Relaxed crystal structures

ZnO (Pa-3), relaxed in r2SCAN:
{"group": "Pa-3", "cell": {"a": 5.573}, "sites": [["Zn", "8c", 0.6474, 0.6474, 0.6474], ["O", "8c", 0.1498, 0.1498, 0.1498]]}

ZnO (P63/mmc), relaxed in r2SCAN:
{"group": "P6_3/mmc", "cell": {"a": 2.997, "c": 10.061}, "sites": [["Zn", "4f", "1/3", "2/3", 0.123], ["O", "2a", 0, 0, 0], ["O", "2d", "1/3", "2/3", 0.75]]}

ZnO (Fm-3m), relaxed in PBEsol:
{"group": "Fm-3m", "cell": {"a": 4.264}, "sites": [["Zn", "4a", 0, 0, 0], ["O", "4b", 0.5, 0.5, 0.5]]}
